Relaxed structures: amorphous Zr66Hf34 oxide

A learned potential made each cell by melting and quenching, and DFT then relaxed it at 0 K.

A cell of the glass, with its volume free (Hf11O66Zr22), relaxed in r2SCAN+rVV10:
99
Lattice="10.6092 0 0 0 10.6092 0 0 0 10.6092" pbc="T T T"
O 7.766 9.436 0.238
Zr 6.814 1.261 0.302
Zr 7.543 4.495 0.329
O 5.734 5.643 0.297
O 10.513 7.233 0.395
O 3.292 3.742 0.475
O 3.306 6.799 0.507
Zr 9.831 9.236 0.624
O 0.33 4.724 0.854
O 4.841 1.326 0.951
O 5.581 8.216 1.058
O 1.413 2.095 1.223
O 7.924 2.759 1.308
O 2.859 10.559 1.47
Zr 2.4 8.408 1.582
O 9.806 0.536 1.708
Hf 1.876 3.873 1.996
O 8.231 5.329 2.057
Hf 10.097 6.111 2.128
Hf 4.864 6.338 2.101
O 7.141 0.487 2.243
O 8.982 8.107 2.197
O 0.677 9.328 2.159
Hf 7.029 8.953 2.416
Zr 1.153 0.666 2.698
O 1.182 7.107 2.738
Hf 4.399 0.658 2.857
Zr 8.736 1.861 2.926
O 3.311 5.096 2.937
O 5.733 4.618 3.047
O 6.472 7.072 3.099
O 3.628 7.665 3.062
O 3.12 2.415 3.158
O 0.749 4.792 3.513
O 5.509 9.755 3.644
O 0.067 2.214 3.658
O 2.802 10.458 3.948
O 8.575 3.74 4.029
Zr 10.044 8.584 4.014
Zr 7.356 5.47 4.086
O 5.541 1.767 4.157
O 9.462 6.451 4.178
O 8.019 9.201 4.238
Zr 4.463 3.498 4.348
Zr 2.368 6.395 4.328
O 0.111 10.429 4.355
O 8.443 1.174 4.848
O 1.368 8.129 5.048
Zr 6.72 0.123 5.118
Hf 10.133 4.409 5.174
O 6.026 4.432 5.588
O 3.472 4.934 5.568
Zr 10.484 1.27 5.7
Hf 2.98 9.462 5.674
O 6.467 7.005 5.762
O 3.683 7.454 5.762
O 1.018 3.005 5.909
O 1.07 5.637 6.037
O 8.401 5.322 6.064
O 9.815 8.523 6.131
O 3.827 2.536 6.286
O 4.703 10.377 6.281
O 1.641 0.246 6.513
Zr 4.934 6.106 6.682
Zr 8.12 7.609 6.69
O 7.522 9.811 6.689
O 9.325 3.034 6.789
O 6.551 1.919 6.909
Hf 0.674 7.354 6.945
Zr 7.341 3.772 7.046
Zr 2.423 3.821 7.128
O 9.936 0.691 7.596
O 2.207 8.638 7.555
Hf 4.762 1.197 7.684
O 9.599 6.64 7.845
O 6.129 4.98 8.17
O 3.498 5.383 8.217
O 7.636 8.274 8.5
Zr 1.267 10.331 8.493
Zr 8.16 10.318 8.521
O 0.798 4.025 8.555
O 4.997 7.458 8.602
Hf 10.036 2.504 8.719
O 1.316 6.596 8.748
O 3.714 2.758 8.761
O 3.32 0.281 8.937
O 6.2 0.366 9.083
Zr 3.027 7.491 9.221
O 10.075 9.468 9.237
O 8.84 4.061 9.328
O 1.084 1.484 9.434
Zr 10.281 5.718 9.549
O 8.561 1.391 9.67
Hf 4.606 4.369 9.654
Zr 6.563 7.55 10.003
O 6.16 3.129 10.074
O 8.182 6.339 10.216
O 1.976 8.961 10.193
Zr 2.97 1.609 10.537

A cell of the glass, with its volume free (Hf11O66Zr22), relaxed in r2SCAN+rVV10:
99
Lattice="10.5953 0 0 0 10.5953 0 0 0 10.5953" pbc="T T T"
O 10.061 2.731 0.034
O 0.287 6.98 0.038
Zr 4.474 10.549 0.131
O 2.632 9.534 0.181
O 7.462 4.39 0.706
O 3.041 6.46 0.839
O 7.181 10.345 0.778
O 4.893 8.708 0.989
O 5.038 1.723 1.131
O 4.74 4.691 1.094
O 1.699 3.424 1.186
O 6.428 6.89 1.355
O 9.839 5.029 1.496
O 8.739 7.716 1.629
O 9.783 1.035 1.79
Zr 2.92 8.424 1.914
Zr 10.583 7.126 2.143
Zr 6.965 8.925 2.127
Hf 10.491 2.913 2.162
Zr 3.011 4.743 2.24
Zr 7.874 5.75 2.233
O 0.931 8.988 2.221
O 3.506 10.386 2.715
O 1.887 6.667 2.996
Hf 4.846 1.372 3.127
O 8.476 9.997 3.214
O 3.558 2.892 3.29
O 0.974 1.717 3.444
Hf 10.564 10.443 3.421
O 4.236 8.023 3.636
O 5.949 10.21 3.628
O 9.087 3.508 3.703
O 4.087 5.499 3.724
O 9.463 6.16 3.679
O 1.357 4.294 3.799
O 6.643 5.094 3.756
O 7.219 7.579 3.759
O 6.514 2.123 4.03
Hf 5.553 6.694 4.514
O 10.238 8.542 4.53
Zr 7.621 0.367 4.776
Zr 3.617 9.643 4.769
Zr 2.317 2.464 4.931
O 1.635 10.148 4.904
Hf 7.337 3.672 4.996
O 9.687 0.597 5.087
Zr 10.322 4.571 5.066
Zr 2.548 6.023 5.077
O 3.979 1.053 5.168
Zr 8.689 7.381 5.261
O 3.058 4.197 5.711
O 0.611 6.269 5.706
O 2.654 7.984 5.784
O 7.847 9.361 5.925
O 0.519 2.934 6.033
O 8.553 5.179 5.981
O 8.286 2.297 6.179
O 4.537 6.243 6.199
O 6.873 7.044 6.24
Zr 0.74 8.606 6.246
O 4.965 9.129 6.307
O 6.137 4.007 6.667
O 6.304 0.73 6.855
Hf 10.105 1.377 6.934
O 9.516 7.731 7.129
O 3.057 2.381 7.177
O 0.181 10.129 7.38
Zr 4.28 0.83 7.493
Zr 4.02 4.224 7.531
Hf 3.892 7.779 7.497
O 2.676 5.987 7.578
Zr 6.748 9.222 7.618
O 2.924 9.853 7.621
Zr 7.134 5.76 7.825
Hf 7.173 2.286 7.98
O 8.773 1.125 8.404
O 1.145 8.027 8.449
O 8.135 4.014 8.489
O 5.886 7.495 8.501
O 0.787 1.581 8.579
O 5.186 2.547 8.626
O 5.284 10.227 8.955
O 8.084 9.281 9.08
Zr 1.528 10.273 9.133
O 0.559 4.641 9.181
O 5.601 5.103 9.17
Hf 9.71 8.093 9.151
O 8.495 6.405 9.267
O 3.081 4.264 9.415
O 3.593 7.502 9.415
Zr 1.9 6.274 9.494
O 3.01 1.181 9.719
Hf 1.612 2.936 9.793
O 7.249 2.031 10.078
Zr 9.304 4.602 10.085
O 10.359 9.863 10.119
Zr 8.77 0.627 10.503
Zr 5.789 3.36 10.564
Hf 5.014 6.592 10.575
